Relaxed structures from a DFT study of Be on Cu's site in Cu (Fm-3m)

They can include metastable forms and reference structures, such as a clean host or a free molecule. Learned potentials proposed many of the starting structures, and made any amorphous part.

A periodic cell (BeCu215), relaxed in r2SCAN:
216
Lattice="0 10.7276 10.7276 10.7276 0 10.7276 10.7276 10.7276 0" pbc="T T T"
Be 0 0 0
Cu 1.763 1.763 0
Cu 3.57 3.57 0
Cu 5.364 5.364 0
Cu 7.158 7.158 0
Cu 8.965 8.965 0
Cu 1.763 0 1.763
Cu 0 1.763 1.763
Cu 3.57 1.785 1.785
Cu 1.785 3.57 1.785
Cu 5.362 3.575 1.787
Cu 3.575 5.362 1.787
Cu 7.152 5.366 1.787
Cu 5.366 7.152 1.787
Cu 8.943 7.158 1.785
Cu 7.158 8.943 1.785
Cu 10.728 8.965 1.763
Cu 8.965 10.728 1.763
Cu 3.57 0 3.57
Cu 1.785 1.785 3.57
Cu 5.362 1.787 3.575
Cu 0 3.57 3.57
Cu 3.574 3.574 3.574
Cu 7.152 3.576 3.576
Cu 1.787 5.362 3.575
Cu 5.364 5.364 3.575
Cu 8.941 5.366 3.575
Cu 3.576 7.152 3.576
Cu 7.153 7.153 3.574
Cu 10.728 7.158 3.57
Cu 5.366 8.941 3.575
Cu 8.943 8.943 3.57
Cu 12.512 8.943 3.57
Cu 7.158 10.728 3.57
Cu 10.728 10.728 3.579
Cu 8.943 12.512 3.57
Cu 5.364 0 5.364
Cu 3.575 1.787 5.362
Cu 7.152 1.787 5.366
Cu 1.787 3.575 5.362
Cu 5.364 3.575 5.364
Cu 8.941 3.575 5.366
Cu 0 5.364 5.364
Cu 3.575 5.364 5.364
Cu 7.152 5.364 5.364
Cu 10.728 5.364 5.364
Cu 1.787 7.152 5.366
Cu 5.364 7.152 5.364
Cu 8.941 7.152 5.362
Cu 12.515 7.152 5.362
Cu 3.575 8.941 5.366
Cu 7.152 8.941 5.362
Cu 10.728 8.939 5.363
Cu 14.303 8.941 5.362
Cu 5.364 10.728 5.364
Cu 8.939 10.728 5.363
Cu 12.516 10.728 5.363
Cu 7.152 12.515 5.362
Cu 10.728 12.516 5.363
Cu 8.941 14.303 5.362
Cu 7.158 0 7.158
Cu 5.366 1.787 7.152
Cu 8.943 1.785 7.158
Cu 3.576 3.576 7.152
Cu 7.153 3.574 7.153
Cu 10.728 3.57 7.158
Cu 1.787 5.366 7.152
Cu 5.364 5.364 7.152
Cu 8.941 5.362 7.152
Cu 12.515 5.362 7.152
Cu 0 7.158 7.158
Cu 3.574 7.153 7.153
Cu 7.152 7.152 7.152
Cu 10.728 7.152 7.152
Cu 14.304 7.152 7.152
Cu 1.785 8.943 7.158
Cu 5.362 8.941 7.152
Cu 8.939 8.939 7.152
Cu 12.516 8.939 7.152
Cu 16.093 8.941 7.152
Cu 3.57 10.728 7.158
Cu 7.152 10.728 7.152
Cu 10.728 10.728 7.152
Cu 14.304 10.728 7.152
Cu 5.362 12.515 7.152
Cu 8.939 12.516 7.152
Cu 12.516 12.516 7.152
Cu 7.152 14.304 7.152
Cu 10.728 14.304 7.152
Cu 8.941 16.093 7.152
Cu 7.158 1.785 8.943
Cu 5.366 3.575 8.941
Cu 8.943 3.57 8.943
Cu 12.512 3.57 8.943
Cu 3.575 5.366 8.941
Cu 7.152 5.362 8.941
Cu 10.728 5.363 8.939
Cu 14.303 5.362 8.941
Cu 1.785 7.158 8.943
Cu 5.362 7.152 8.941
Cu 8.939 7.152 8.939
Cu 12.516 7.152 8.939
Cu 16.093 7.152 8.941
Cu 3.57 8.943 8.943
Cu 7.152 8.939 8.939
Cu 10.728 8.94 8.94
Cu 14.304 8.939 8.939
Cu 17.885 8.943 8.943
Cu 5.363 10.728 8.939
Cu 8.94 10.728 8.94
Cu 12.515 10.728 8.94
Cu 16.092 10.728 8.939
Cu 3.57 12.512 8.943
Cu 7.152 12.516 8.939
Cu 10.728 12.515 8.94
Cu 14.304 12.516 8.939
Cu 5.362 14.303 8.941
Cu 8.939 14.304 8.939
Cu 12.516 14.304 8.939
Cu 7.152 16.093 8.941
Cu 10.728 16.092 8.939
Cu 8.943 17.885 8.943
Cu 8.965 0 8.965
Cu 10.728 1.763 8.965
Cu 0 8.965 8.965
Cu 1.763 10.728 8.965
Cu 8.965 1.763 10.728
Cu 7.158 3.57 10.728
Cu 10.728 3.579 10.728
Cu 5.364 5.364 10.728
Cu 8.939 5.363 10.728
Cu 12.516 5.363 10.728
Cu 3.57 7.158 10.728
Cu 7.152 7.152 10.728
Cu 10.728 7.152 10.728
Cu 14.304 7.152 10.728
Cu 5.363 8.939 10.728
Cu 8.94 8.94 10.728
Cu 12.515 8.94 10.728
Cu 16.092 8.939 10.728
Cu 1.763 8.965 10.728
Cu 3.579 10.728 10.728
Cu 7.152 10.728 10.728
Cu 10.728 10.728 10.728
Cu 14.304 10.728 10.728
Cu 17.876 10.728 10.728
Cu 5.363 12.516 10.728
Cu 8.94 12.515 10.728
Cu 12.515 12.515 10.728
Cu 16.092 12.516 10.728
Cu 7.152 14.304 10.728
Cu 10.728 14.304 10.728
Cu 14.304 14.304 10.728
Cu 8.939 16.092 10.728
Cu 12.516 16.092 10.728
Cu 10.728 17.876 10.728
Cu 8.943 3.57 12.512
Cu 7.152 5.362 12.515
Cu 10.728 5.363 12.516
Cu 5.362 7.152 12.515
Cu 8.939 7.152 12.516
Cu 12.516 7.152 12.516
Cu 3.57 8.943 12.512
Cu 7.152 8.939 12.516
Cu 10.728 8.94 12.515
Cu 14.304 8.939 12.516
Cu 5.363 10.728 12.516
Cu 8.94 10.728 12.515
Cu 12.515 10.728 12.515
Cu 16.092 10.728 12.516
Cu 7.152 12.516 12.516
Cu 10.728 12.515 12.515
Cu 14.304 12.516 12.516
Cu 17.885 12.512 12.512
Cu 8.939 14.304 12.516
Cu 12.516 14.304 12.516
Cu 16.093 14.303 12.515
Cu 10.728 16.092 12.516
Cu 14.303 16.093 12.515
Cu 12.512 17.885 12.512
Cu 8.941 5.362 14.303
Cu 7.152 7.152 14.304
Cu 10.728 7.152 14.304
Cu 5.362 8.941 14.303
Cu 8.939 8.939 14.304
Cu 12.516 8.939 14.304
Cu 7.152 10.728 14.304
Cu 10.728 10.728 14.304
Cu 14.304 10.728 14.304
Cu 8.939 12.516 14.304
Cu 12.516 12.516 14.304
Cu 16.093 12.515 14.303
Cu 10.728 14.304 14.304
Cu 14.304 14.304 14.304
Cu 17.881 14.302 14.302
Cu 12.515 16.093 14.303
Cu 16.091 16.091 14.303
Cu 14.302 17.881 14.302
Cu 8.941 7.152 16.093
Cu 7.152 8.941 16.093
Cu 10.728 8.939 16.092
Cu 8.939 10.728 16.092
Cu 12.516 10.728 16.092
Cu 10.728 12.516 16.092
Cu 14.303 12.515 16.093
Cu 12.515 14.303 16.093
Cu 16.091 14.303 16.091
Cu 14.303 16.091 16.091
Cu 17.88 16.091 16.091
Cu 16.091 17.88 16.091
Cu 8.943 8.943 17.885
Cu 10.728 10.728 17.876
Cu 12.512 12.512 17.885
Cu 14.302 14.302 17.881
Cu 16.091 16.091 17.88
Cu 17.881 17.881 17.881
